Relaxed point defects in Be2GeSiN4 (I-4)

Each is one defect in a periodic cell, named by the atoms that it adds and removes. Nearby atoms may have rearranged, and its site needn't be the most stable one. Unless it was free, the lattice is the bulk crystal's, which may come from another functional.

Be in place of one Si atom (Be25Ge12N48Si11, charge -2), loosely relaxed in r2SCAN:
96
Lattice="-6.1724 -6.1724 -4.1333 6.1724 -6.1724 -4.1333 4.1149 -4.1149 8.2666" pbc="T T T"
Be 0 -10.287 -6.186
N 1.081 -11.285 -5.208
N -1.079 -9.289 -5.205
N 3.042 -9.29 -5.223
Be 2.057 -14.398 -4.126
Ge -0.03 -12.296 -4.085
Be -2.027 -10.31 -4.1
Be 2.03 -10.269 -4.099
Ge 0.034 -8.282 -4.086
Ge -4.107 -8.234 -4.13
Ge 4.111 -8.231 -4.135
Be -6.17 -6.172 -4.133
Be -2.047 -6.184 -4.13
N 3.063 -11.261 -3.055
N 1.1 -9.321 -3.056
N 5.175 -9.318 -3.058
N -5.172 -7.141 -3.059
N -1.056 -7.143 -3.065
N 3.064 -7.137 -3.064
N -3.057 -5.205 -3.055
N 1.058 -5.201 -3.06
N 5.179 -5.202 -3.057
Be 0.001 -10.29 -2.068
Si 4.106 -10.286 -2.065
Be 2.026 -8.272 -2.09
Be 6.171 -8.22 -2.058
Si -4.122 -6.17 -2.051
Si 0.001 -6.184 -2.072
Si 4.12 -6.178 -2.062
Be -2.055 -4.115 -2.068
Be 2.063 -4.118 -2.068
Be 2.018 -12.313 -2.045
Be -2.015 -8.262 -2.043
N 3.154 -13.35 -1.07
N 0.97 -11.386 -1.078
N 5.091 -11.345 -1.077
N -0.967 -9.192 -1.079
N 3.148 -9.233 -1.071
N -3.149 -7.227 -1.072
N 0.973 -7.227 -1.079
N 5.096 -7.232 -1.079
N -0.969 -5.117 -1.079
N 3.137 -5.116 -1.088
N 0.969 -3.113 -1.079
Ge 2.059 -14.398 0.002
Be 0.027 -12.32 -0.033
Be 4.109 -12.34 0.003
Ge -2.006 -10.257 -0.05
Ge 2.009 -10.321 -0.047
Ge 6.174 -10.283 0
Be -0.019 -8.261 -0.037
Be 4.113 -8.235 -0.009
Ge -2.061 -6.176 0.005
Ge 2.063 -6.18 -0.006
Be 0.001 -4.116 -0.002
N 1.003 -13.324 1.089
N 5.117 -13.315 1.077
N 3.117 -11.369 1.078
N 7.233 -11.374 1.074
N -3.112 -9.208 1.078
N 0.998 -9.209 1.074
N 5.115 -9.203 1.078
N -0.996 -7.253 1.087
N 3.112 -7.269 1.071
N 7.231 -7.261 1.068
N 1.001 -5.088 1.075
N 5.076 -5.085 1.077
N 3.112 -3.143 1.077
Be 4.146 -6.135 2.039
Si 2.073 -12.347 2.071
Si 6.171 -12.342 2.073
Be 0.005 -10.293 2.053
Be 4.109 -10.302 2.065
Be 8.243 -10.281 2.056
Si -2.06 -8.234 2.063
Si 2.056 -8.241 2.052
Si 6.177 -8.221 2.061
Be -0.001 -6.175 2.064
Si 2.068 -4.119 2.068
N 1.089 -11.288 3.058
N 5.197 -11.288 3.054
N -1.081 -9.293 3.057
N 3.025 -9.291 3.056
N 7.146 -9.288 3.054
N 1.09 -7.175 3.054
N 5.201 -7.179 3.053
N 3.027 -5.172 3.063
N 1.087 -3.057 3.053
Be 6.17 -10.294 4.127
Ge 0.003 -8.23 4.134
Ge 4.118 -8.228 4.124
Be 2.069 -6.164 4.126
N 3.058 -7.146 5.206
N 5.176 -5.198 5.205
Si 4.122 -6.164 6.184
N 3.149 -5.115 7.188

Be in place of one Si atom (Be25Ge12N48Si11), loosely relaxed in r2SCAN:
96
Lattice="-6.1724 -6.1724 -4.1333 6.1724 -6.1724 -4.1333 4.1149 -4.1149 8.2666" pbc="T T T"
Be -0.011 -10.28 -6.214
N 1.081 -11.291 -5.234
N -1.09 -9.279 -5.239
N 3.032 -9.297 -5.237
Be 2.032 -10.275 -4.152
Be -2.032 -10.308 -4.149
Ge 0.033 -8.271 -4.14
Ge 4.082 -8.241 -4.123
Be 6.153 -6.173 -4.131
N 3.055 -11.3 -3.071
N 1.103 -9.318 -3.119
N 5.153 -9.338 -3.061
N -5.183 -7.152 -3.069
N -1.049 -7.165 -3.058
N 3.04 -7.141 -3.064
N -3.058 -5.208 -3.068
N 1.067 -5.211 -3.055
N 5.162 -5.191 -3.07
Be 2.231 -12.531 -2.287
Be 0.009 -10.289 -2.326
Be -2.213 -8.069 -2.278
Si 4.098 -10.302 -2.062
Be 2.018 -8.274 -2.11
Be 6.155 -8.235 -2.075
Si -4.138 -6.163 -2.084
Si 0.017 -6.192 -2.065
Si 4.105 -6.177 -2.08
Be -2.063 -4.119 -2.077
Be 2.053 -4.125 -2.069
N 3.137 -13.345 -1.112
N 5.088 -11.352 -1.084
N 3.128 -9.239 -1.086
N 0.97 -7.251 -1.068
N -3.13 -7.244 -1.109
N 5.085 -7.242 -1.103
N -0.962 -5.12 -1.088
N 3.131 -5.11 -1.099
N 0.959 -3.151 -1.053
N 0.504 -10.891 -0.837
N -0.506 -9.669 -0.835
Be 4.109 -12.33 -0.015
Ge 6.171 -10.283 -0.004
Ge 2.008 -10.208 0.034
Be 4.115 -8.223 -0.014
Ge -2.021 -6.191 -0.031
Ge 2.07 -6.181 -0.007
Ge 6.136 -6.138 -0.007
Be 0.001 -4.133 0.017
Ge 2.04 -2.063 -0.022
Be 0.098 -8.292 0.058
N 0.99 -13.285 1.049
N 3.091 -11.358 1.037
N -3.085 -9.21 1.042
N 5.078 -5.086 1.016
N 5.104 -13.305 1.063
N 7.235 -11.363 1.073
N 5.117 -9.184 1.066
N -0.981 -7.288 1.053
N 3.135 -7.25 1.078
N 7.237 -7.248 1.057
N 1.015 -5.091 1.082
N 3.127 -3.129 1.076
N 1.041 -9.153 1.193
Be 4.166 -6.123 2.024
Si 2.059 -12.334 2.052
Si 6.168 -12.337 2.058
Be 0.007 -10.285 2.11
Be 4.121 -10.273 2.059
Be 8.229 -10.295 2.062
Si -2.032 -8.255 2.051
Si 2.1 -8.189 2.113
Si 6.173 -8.213 2.064
Be 0.022 -6.171 2.069
Si 2.076 -4.118 2.073
N 5.191 -11.274 3.032
N 7.147 -9.283 3.039
N 1.086 -3.058 3.045
N 1.094 -11.287 3.066
N -1.088 -9.287 3.073
N 3.06 -9.274 3.078
N 1.102 -7.14 3.084
N 5.218 -7.149 3.062
N 3.051 -5.168 3.059
Be 2.069 -10.274 4.119
Be 6.168 -10.294 4.118
Ge 0.004 -8.215 4.134
Ge 4.142 -8.216 4.148
Ge 8.214 -8.223 4.124
Be 2.066 -6.158 4.147
Be 2.066 -2.086 4.1
Be 6.09 -6.106 4.191
Ge 4.172 -4.192 4.167
N 3.05 -7.155 5.22
N 5.138 -5.246 5.327
Si 4.078 -6.204 6.251
N 3.118 -5.123 7.214

Be in place of one Si atom (Be25Ge12N48Si11, charge +2, atomic moments summing to 1.5 μB), loosely relaxed in r2SCAN:
96
Lattice="-6.1724 -6.1724 -4.1333 6.1724 -6.1724 -4.1333 4.1149 -4.1149 8.2666" pbc="T T T"
Be -0.013 -10.281 -6.219
N 1.078 -11.285 -5.239
N -1.094 -9.283 -5.242
N 3.032 -9.299 -5.239
Be -2.04 -10.304 -4.168
Be 2.038 -10.275 -4.176
Ge 0.022 -8.252 -4.166
Ge 4.079 -8.246 -4.124
Be 6.152 -6.176 -4.127
N 3.046 -11.309 -3.073
N -3.035 -9.291 -3.06
N 1.096 -9.305 -3.132
N 5.151 -9.341 -3.063
N -5.187 -7.151 -3.072
N -1.052 -7.17 -3.055
N 3.035 -7.146 -3.065
N -3.055 -5.206 -3.072
N 1.064 -5.215 -3.054
N 5.164 -5.195 -3.069
Be 0.007 -10.291 -2.509
Be 2.272 -12.576 -2.317
Be -2.263 -8.013 -2.316
Si 4.107 -10.32 -2.078
Be 2.014 -8.262 -2.125
Be 6.154 -8.24 -2.084
Si -4.145 -6.154 -2.093
Si 0.007 -6.19 -2.065
Si 4.103 -6.18 -2.086
Be -2.066 -4.119 -2.077
Be 2.043 -4.148 -2.056
N 3.142 -13.352 -1.118
N 5.088 -11.352 -1.079
N 3.117 -9.244 -1.108
N 0.961 -7.265 -1.062
N 5.08 -7.251 -1.109
N -3.135 -7.236 -1.118
N -0.959 -5.117 -1.089
N 3.129 -5.113 -1.102
N 0.964 -3.159 -1.051
N 0.431 -10.772 -0.816
N -0.428 -9.79 -0.813
Be 4.122 -12.342 -0.022
Ge 6.172 -10.28 -0.006
Be 4.134 -8.202 -0.001
Ge -2.026 -6.183 -0.045
Ge 2.079 -6.172 -0.007
Ge 6.147 -6.158 -0.037
Be 0 -4.136 0.019
Ge 2.033 -2.061 -0.021
Ge 2.118 -10.158 0.102
Be 0.147 -8.158 0.141
N 0.994 -13.29 1.043
N 3.094 -11.377 1.041
N -3.086 -9.191 1.042
N -0.984 -7.285 1.046
N 5.084 -5.102 1.004
N 5.101 -13.302 1.061
N 7.236 -11.362 1.074
N 5.117 -9.179 1.066
N 3.135 -7.251 1.079
N 7.24 -7.243 1.06
N 1.023 -5.09 1.084
N 1.038 -9.145 1.191
Be 4.172 -6.133 2.014
Si 2.048 -12.343 2.063
Si 6.168 -12.341 2.059
Be 0.008 -10.285 2.138
Be 4.15 -10.256 2.081
Be 8.201 -10.312 2.09
Si -2.018 -8.254 2.064
Si 2.107 -8.167 2.138
Si 6.182 -8.216 2.064
Be 0.032 -6.146 2.083
Si 2.071 -4.095 2.062
N 5.193 -11.266 3.028
N 7.146 -9.283 3.041
N 3.063 -5.166 3.036
N 1.089 -3.054 3.048
N 1.088 -11.285 3.062
N -1.077 -9.291 3.069
N 3.059 -9.277 3.075
N 1.096 -7.132 3.089
N 5.23 -7.137 3.071
Be 2.063 -10.27 4.118
Be 6.17 -10.296 4.124
Ge 0.001 -8.214 4.142
Ge 8.225 -8.236 4.121
Be 2.06 -2.076 4.08
Ge 4.134 -8.225 4.153
Be 2.047 -6.174 4.167
Ge 4.066 -4.241 4.235
Be 6.044 -6.244 4.278
N 3.054 -7.149 5.218
N 5.144 -5.253 5.325
Si 4.071 -6.223 6.278
N 3.117 -5.121 7.212

Be in place of one Si atom (Be25Ge12N48Si11, charge +4), loosely relaxed in r2SCAN:
96
Lattice="-6.1724 -6.1724 -4.1333 6.1724 -6.1724 -4.1333 4.1149 -4.1149 8.2666" pbc="T T T"
Be -0.024 -10.312 -6.269
N -1.162 -9.337 -5.282
N 1.098 -11.256 -5.237
N 3.037 -9.304 -5.209
Be 2.208 -10.399 -4.266
Ge -0.06 -8.307 -4.265
Ge 0.165 -12.402 -4.176
Ge 4.139 -8.24 -4.144
Be 2.055 -6.207 -4.142
N 3.075 -11.286 -3.084
N 5.186 -9.318 -3.054
N -3.044 -5.23 -3.074
N 1.068 -5.21 -3.086
N 5.153 -5.215 -3.072
N -0.953 -7.292 -2.986
N 3.066 -7.169 -3.048
N 0.912 -9.451 -2.895
N 0.527 -10.691 -2.468
Be 2.197 -12.496 -2.195
Si 4.147 -10.311 -2.08
Be 6.206 -8.265 -2.074
Si -4.111 -6.19 -2.105
Si 4.115 -6.162 -2.065
Si 0.026 -6.125 -2.084
Be -2.051 -4.138 -2.088
Be 2.005 -4.105 -2.103
Be -2.18 -8.275 -1.998
Be 2.216 -8.186 -1.997
Be -0.049 -8.445 -1.861
N 0.894 -11.167 -1.33
N 3.116 -13.363 -1.081
N 5.078 -11.361 -1.071
N 3.177 -9.221 -1.093
N 0.968 -7.273 -1.105
N -3.191 -7.225 -1.072
N -0.968 -5.136 -1.093
N 3.099 -5.14 -1.073
N 0.957 -3.13 -1.095
N 5.076 -7.172 -0.991
N -1.098 -9.056 -0.939
Be 3.84 -3.932 -0.241
Be 4.102 -12.36 -0.026
Ge -2.044 -10.28 -0.027
Ge 6.172 -10.316 -0.004
Ge 2.047 -10.212 -0.035
Be 4.137 -8.238 0.039
Ge -2.027 -6.223 -0.02
Ge 2.033 -6.2 0.034
Be -0.002 -4.124 -0.007
Ge 2.007 -2.051 -0.013
Be -0.114 -8.255 0.195
N 3.056 -11.375 1.005
N 3.105 -3.175 1.045
N 5.093 -13.339 1.066
N 7.227 -11.4 1.069
N 0.964 -9.229 1.082
N 5.102 -9.232 1.073
N 3.09 -7.302 1.092
N 7.243 -7.296 1.102
N 0.972 -5.116 1.069
N 0.972 -0.982 1.081
N -1.018 -7.237 1.151
Si 6.177 -12.382 2.039
Si 1.989 -12.328 1.988
Be 4.091 -10.304 2.036
Si 2.04 -4.15 2.048
Be -0.034 -10.317 2.066
Be 8.221 -10.313 2.053
Si -2.079 -8.271 2.075
Si 2.017 -8.28 2.091
Si 6.15 -8.279 2.066
Be -0.022 -6.183 2.098
Be 3.875 -6.404 2.273
N 5.157 -7.182 3.019
N 3.05 -5.19 3.022
N 1.089 -3.084 3.047
N 1.071 -11.308 3.052
N 5.188 -11.349 3.056
N -1.098 -9.321 3.056
N 3.017 -9.345 3.057
N 7.113 -9.326 3.053
N 1.08 -7.196 3.062
Be 2.016 -10.31 4.099
Ge -0.017 -8.253 4.123
Ge 4.081 -8.27 4.134
Ge 8.199 -8.262 4.109
Be 6.041 -6.263 4.147
Be 2.032 -6.199 4.146
Be 2.073 -2.123 4.114
N 7.121 -7.142 5.143
N 3.045 -7.165 5.195
N 5.174 -5.22 5.17
N 3.033 -3.065 5.217
Si 4.099 -6.182 6.18
N 3.139 -5.125 7.174
Be 4.095 -4.133 8.248

Be in place of one Si atom (Be25Ge12N48Si11, charge -1, atomic moments summing to 0.7 μB), loosely relaxed in r2SCAN:
96
Lattice="-6.1724 -6.1724 -4.1333 6.1724 -6.1724 -4.1333 4.1149 -4.1149 8.2666" pbc="T T T"
Be -0.001 -10.289 -6.193
N 1.087 -11.288 -5.215
N -1.082 -9.288 -5.211
N 3.04 -9.294 -5.223
Ge 0.016 -12.34 -4.126
Be -2.049 -10.254 -4.126
Be 2.039 -10.274 -4.105
Ge 0.026 -8.267 -4.1
Ge 4.114 -8.235 -4.139
Be -2.05 -6.185 -4.136
N 3.062 -11.264 -3.06
N 1.085 -9.334 -3.074
N 5.176 -9.321 -3.061
N -5.175 -7.144 -3.059
N -1.058 -7.144 -3.068
N 3.063 -7.143 -3.061
N -3.053 -5.204 -3.061
N 1.062 -5.207 -3.058
N 5.176 -5.206 -3.058
Si 4.109 -10.292 -2.07
Be -2.026 -8.253 -2.054
Be 2.038 -8.267 -2.084
Be 6.18 -8.234 -2.068
Si -4.111 -6.174 -2.069
Si -0.003 -6.185 -2.074
Si 4.122 -6.18 -2.066
Be -2.055 -4.117 -2.069
Be 2.058 -4.109 -2.074
Be 2.026 -12.319 -2.048
Be 0.105 -10.187 -1.975
N 3.154 -13.353 -1.075
N 0.966 -11.391 -1.088
N 5.09 -11.351 -1.081
N -0.984 -9.209 -1.099
N 3.144 -9.237 -1.078
N -3.15 -7.23 -1.078
N 0.972 -7.238 -1.084
N 5.094 -7.243 -1.078
N -0.969 -5.119 -1.08
N 3.141 -5.123 -1.081
N 0.97 -3.118 -1.082
Ge 2.059 -14.399 -0.002
Be 0.02 -12.319 -0.035
Be 4.111 -12.348 -0.001
Ge -2.019 -10.267 -0.039
Ge 2.022 -10.322 -0.041
Ge 6.173 -10.291 -0.003
Be -0.01 -8.254 -0.029
Be -4.108 -8.235 0.001
Be 4.113 -8.241 -0.004
Ge -2.059 -6.18 0
Ge 2.056 -6.185 -0.005
Be 0.001 -4.12 -0.006
Ge 2.057 -2.057 -0.005
N 4.996 -5.161 1.001
N 1 -13.328 1.085
N 5.116 -13.321 1.075
N 3.119 -11.375 1.071
N 7.232 -11.378 1.073
N -3.116 -9.213 1.075
N 0.998 -9.211 1.065
N 5.115 -9.205 1.074
N -0.996 -7.262 1.076
N 3.112 -7.275 1.067
N 7.235 -7.267 1.07
N 1 -5.093 1.073
N 3.109 -3.142 1.069
Si 2.066 -12.346 2.061
Si 6.171 -12.346 2.07
Be 0 -10.295 2.052
Be 4.112 -10.3 2.063
Be 8.239 -10.287 2.057
Si -2.061 -8.238 2.058
Si 2.053 -8.247 2.058
Si 6.174 -8.23 2.063
Be 0 -6.18 2.062
Be 4.124 -6.165 2.087
Si 2.066 -4.122 2.063
N 1.088 -11.288 3.051
N 5.198 -11.288 3.052
N -1.084 -9.296 3.052
N 3.029 -9.296 3.054
N 7.145 -9.29 3.054
N 1.088 -7.178 3.052
N 5.199 -7.18 3.054
N 3.027 -5.179 3.061
N 1.089 -3.062 3.051
Be 6.172 -10.296 4.126
Ge 0.001 -8.235 4.13
Ge 4.117 -8.236 4.13
Be 2.063 -6.171 4.129
N 3.058 -7.147 5.206
N 5.175 -5.202 5.203
Si 4.12 -6.168 6.188
N 3.146 -5.116 7.187
Be 4.116 -4.117 8.263

Be in place of one Si atom (Be25Ge12N48Si11, charge +1, atomic moments summing to 0.7 μB), loosely relaxed in r2SCAN:
96
Lattice="-6.1724 -6.1724 -4.1333 6.1724 -6.1724 -4.1333 4.1149 -4.1149 8.2666" pbc="T T T"
Be -0.013 -10.277 -6.218
N 1.076 -11.282 -5.23
N -1.093 -9.279 -5.238
N 3.027 -9.298 -5.231
Be -2.039 -10.296 -4.158
Be 2.036 -10.278 -4.16
Ge 0.028 -8.264 -4.148
Ge 4.082 -8.241 -4.123
Be 6.152 -6.174 -4.132
N -1.081 -11.258 -3.098
N 3.053 -11.302 -3.071
N -3.043 -9.295 -3.057
N 1.09 -9.315 -3.101
N 5.157 -9.336 -3.064
N -1.048 -7.166 -3.053
N -5.185 -7.149 -3.069
N 3.041 -7.14 -3.063
N -3.06 -5.207 -3.069
N 1.069 -5.211 -3.055
N 5.164 -5.19 -3.071
Be 0.004 -10.286 -2.403
Be 2.263 -12.564 -2.307
Be -2.255 -8.025 -2.303
Si 4.109 -10.305 -2.073
Be 2.026 -8.259 -2.11
Be 6.157 -8.234 -2.078
Si -4.146 -6.153 -2.087
Si 0.019 -6.189 -2.065
Si 4.106 -6.173 -2.081
Be -2.067 -4.121 -2.076
Be 2.053 -4.126 -2.07
N 3.146 -13.354 -1.118
N 5.089 -11.354 -1.087
N 3.139 -9.231 -1.099
N -3.14 -7.235 -1.11
N 0.978 -7.25 -1.068
N 5.087 -7.237 -1.101
N -0.961 -5.119 -1.09
N 3.138 -5.105 -1.096
N 0.961 -3.153 -1.056
N 0.448 -10.831 -0.751
N -0.436 -9.741 -0.753
Be 4.116 -12.336 -0.021
Ge 6.17 -10.286 -0.005
Be 4.127 -8.214 -0.012
Ge -2.02 -6.188 -0.038
Ge 2.078 -6.172 -0.006
Ge 6.141 -6.142 -0.014
Be 0.001 -4.133 0.014
Ge 2.033 -2.061 -0.025
Ge 2.067 -10.175 0.051
Be 0.129 -8.247 0.066
N 0.99 -13.283 1.037
N 3.093 -11.364 1.033
N -3.085 -9.208 1.033
N -0.978 -7.296 1.039
N 5.101 -13.305 1.061
N 7.233 -11.366 1.073
N 5.116 -9.186 1.064
N 3.139 -7.248 1.077
N 7.235 -7.246 1.061
N 1.013 -5.091 1.079
N 1.049 -9.153 1.194
Si -2.023 -8.261 2.048
Be 4.16 -6.133 2.025
Si 2.053 -12.337 2.051
Si 6.167 -12.341 2.058
Be 0.008 -10.286 2.119
Be 4.128 -10.271 2.064
Be 8.219 -10.303 2.068
Si 2.107 -8.181 2.122
Si 6.173 -8.219 2.064
Be 0.024 -6.168 2.068
Si 2.067 -4.112 2.064
N 5.191 -11.275 3.034
N 7.147 -9.285 3.038
N 3.04 -5.178 3.045
N 1.085 -3.059 3.046
N 1.093 -11.288 3.063
N -1.083 -9.291 3.069
N 3.06 -9.277 3.078
N 5.214 -7.152 3.062
N 1.096 -7.141 3.081
Be 2.065 -10.27 4.116
Be 6.17 -10.294 4.121
Ge 0.002 -8.215 4.135
Ge 8.219 -8.228 4.119
Be 2.062 -2.085 4.091
Ge 4.137 -8.222 4.152
Be 2.053 -6.168 4.15
Be 6.063 -6.158 4.202
Ge 4.118 -4.228 4.18
N 3.046 -7.156 5.218
N 5.132 -5.248 5.327
Si 4.069 -6.213 6.26
N 3.115 -5.122 7.213

Be in place of one Si atom (Be25Ge12N48Si11, charge +3, atomic moments summing to 0.7 μB), loosely relaxed in r2SCAN:
96
Lattice="-6.1724 -6.1724 -4.1333 6.1724 -6.1724 -4.1333 4.1149 -4.1149 8.2666" pbc="T T T"
Be -0.02 -10.313 -6.259
N -1.167 -9.335 -5.281
N 1.097 -11.242 -5.224
N 3.042 -9.301 -5.204
Be 2.15 -10.331 -4.186
Ge -0.054 -8.326 -4.249
Ge 0.163 -12.336 -4.102
Ge 4.147 -8.239 -4.145
Be 2.057 -6.208 -4.137
N 3.08 -11.272 -3.075
N -3.048 -5.229 -3.068
N 1.062 -5.215 -3.084
N 5.157 -5.214 -3.069
N 0.946 -9.492 -2.955
N 5.194 -9.309 -3.046
N -0.975 -7.28 -3.003
N 3.078 -7.169 -3.041
N 0.397 -10.757 -2.465
Be 2.14 -12.427 -2.115
Si 4.148 -10.308 -2.076
Be 6.207 -8.244 -2.051
Si -4.121 -6.174 -2.083
Si 4.128 -6.161 -2.052
Si 0.012 -6.141 -2.089
Be -2.055 -4.134 -2.079
Be 2.005 -4.098 -2.114
Be -2.171 -8.258 -2.006
Be 2.227 -8.211 -2.014
Be -0.008 -8.526 -1.894
N 0.95 -11.301 -1.311
N 3.129 -13.368 -1.074
N 5.085 -11.364 -1.071
N 3.18 -9.226 -1.084
N 0.965 -7.29 -1.122
N -3.191 -7.219 -1.071
N -0.967 -5.139 -1.091
N 3.095 -5.137 -1.076
N 0.957 -3.124 -1.097
N -1.097 -9.056 -0.955
N 5.09 -7.147 -0.961
Be 3.836 -3.929 -0.241
Ge 2.018 -10.257 -0.079
Be 4.103 -12.363 -0.022
Ge -2.039 -10.278 -0.036
Ge 6.173 -10.316 -0.003
Be 4.137 -8.24 0.04
Ge -2.045 -6.208 -0.008
Ge 2.029 -6.209 0.02
Be -0.002 -4.122 -0.009
Ge 2.004 -2.041 -0.011
Be -0.113 -8.252 0.175
N 3.056 -11.375 1.004
N 3.1 -3.17 1.044
N 5.1 -13.34 1.069
N 7.23 -11.401 1.069
N 0.966 -9.237 1.061
N 5.104 -9.238 1.076
N 3.084 -7.303 1.088
N 7.254 -7.306 1.103
N -1.019 -7.238 1.141
N 0.975 -5.12 1.061
N 0.972 -0.972 1.087
Si 6.181 -12.382 2.046
Si 1.991 -12.326 1.985
Be 4.085 -10.311 2.033
Si 2.038 -4.147 2.045
Be -0.034 -10.314 2.053
Be 8.226 -10.31 2.052
Si -2.082 -8.265 2.073
Si 2.015 -8.295 2.078
Si 6.158 -8.278 2.06
Be -0.022 -6.187 2.092
Be 3.875 -6.405 2.266
N 5.156 -7.183 3.007
N 3.047 -5.19 3.017
N 1.091 -3.084 3.049
N 5.186 -11.355 3.063
N 1.067 -11.305 3.05
N -1.095 -9.318 3.052
N 3.017 -9.343 3.056
N 7.116 -9.327 3.057
N 1.082 -7.202 3.054
Be 2.023 -10.317 4.108
Ge -0.014 -8.255 4.123
Ge 4.089 -8.266 4.128
Ge 8.204 -8.256 4.113
Be 2.034 -6.202 4.141
Be 6.092 -6.188 4.064
Be 2.068 -2.107 4.124
N 7.12 -7.136 5.138
N 3.048 -7.166 5.192
N 5.174 -5.219 5.162
N 3.038 -3.064 5.211
Si 4.105 -6.176 6.169
N 3.146 -5.123 7.172
Be 4.098 -4.127 8.249

Be in place of one Si atom (Be25Ge12N48Si11, charge +4), loosely relaxed in HSE06:
96
Lattice="-6.1724 -6.1724 -4.1333 6.1724 -6.1724 -4.1333 4.1149 -4.1149 8.2666" pbc="T T T"
Be -0.028 -10.309 -6.272
N -1.163 -9.33 -5.281
N 1.102 -11.262 -5.242
N 3.038 -9.304 -5.21
Be 2.214 -10.401 -4.272
Ge -0.054 -8.317 -4.254
Ge 0.183 -12.431 -4.204
Ge 4.136 -8.242 -4.144
Be 2.054 -6.207 -4.139
N 3.079 -11.289 -3.088
N 5.184 -9.317 -3.059
N -3.041 -5.226 -3.084
N 1.065 -5.207 -3.087
N 5.152 -5.212 -3.074
N -0.946 -7.294 -2.981
N 3.071 -7.17 -3.045
N 0.909 -9.447 -2.886
N 0.549 -10.679 -2.463
Be 2.202 -12.502 -2.201
Si 4.148 -10.309 -2.081
Be 6.207 -8.272 -2.083
Si -4.101 -6.187 -2.116
Si 4.116 -6.159 -2.064
Si 0.026 -6.127 -2.084
Be -2.051 -4.135 -2.089
Be 2.003 -4.107 -2.102
Be -2.175 -8.272 -1.998
Be 2.219 -8.182 -1.995
Be -0.045 -8.443 -1.847
N 0.905 -11.141 -1.344
N 3.116 -13.367 -1.083
N 5.079 -11.358 -1.07
N 3.181 -9.217 -1.093
N 0.974 -7.266 -1.106
N -3.191 -7.223 -1.074
N -0.971 -5.139 -1.092
N 3.096 -5.142 -1.071
N 0.957 -3.128 -1.096
N 5.076 -7.167 -0.987
N -1.101 -9.054 -0.931
Be 3.832 -3.928 -0.25
Be 4.099 -12.358 -0.028
Ge -2.043 -10.282 -0.03
Ge 6.17 -10.315 -0.003
Ge 2.046 -10.205 -0.041
Be 4.138 -8.238 0.044
Ge -2.025 -6.227 -0.021
Ge 2.034 -6.2 0.036
Be -0.004 -4.125 -0.01
Ge 2.007 -2.054 -0.016
Be -0.119 -8.256 0.201
N 3.05 -11.37 0.999
N 3.102 -3.172 1.043
N 5.092 -13.341 1.065
N 7.223 -11.398 1.068
N 0.964 -9.229 1.08
N 5.104 -9.234 1.074
N 3.084 -7.301 1.096
N 7.24 -7.295 1.105
N 0.973 -5.116 1.068
N 0.976 -0.983 1.079
N -1.019 -7.237 1.153
Si 6.174 -12.382 2.04
Si 1.991 -12.324 1.987
Be 4.089 -10.307 2.038
Si 2.039 -4.148 2.046
Be -0.034 -10.318 2.065
Be 8.221 -10.312 2.052
Si -2.079 -8.273 2.075
Si 2.014 -8.28 2.092
Si 6.145 -8.28 2.071
Be -0.022 -6.182 2.099
Be 3.865 -6.41 2.285
N 5.151 -7.187 3.028
N 3.05 -5.185 3.022
N 1.087 -3.084 3.05
N 5.186 -11.355 3.061
N 1.068 -11.309 3.054
N -1.096 -9.32 3.056
N 3.016 -9.343 3.057
N 7.114 -9.324 3.056
N 1.076 -7.197 3.065
Be 2.014 -10.308 4.092
Ge -0.021 -8.251 4.123
Ge 4.076 -8.273 4.137
Ge 8.199 -8.259 4.11
Be 2.03 -6.199 4.148
Be 2.08 -2.13 4.115
Be 6.031 -6.275 4.163
N 7.125 -7.146 5.146
N 3.043 -7.168 5.195
N 5.17 -5.221 5.171
N 3.038 -3.069 5.213
Si 4.095 -6.182 6.18
N 3.135 -5.127 7.176
Be 4.094 -4.132 8.246
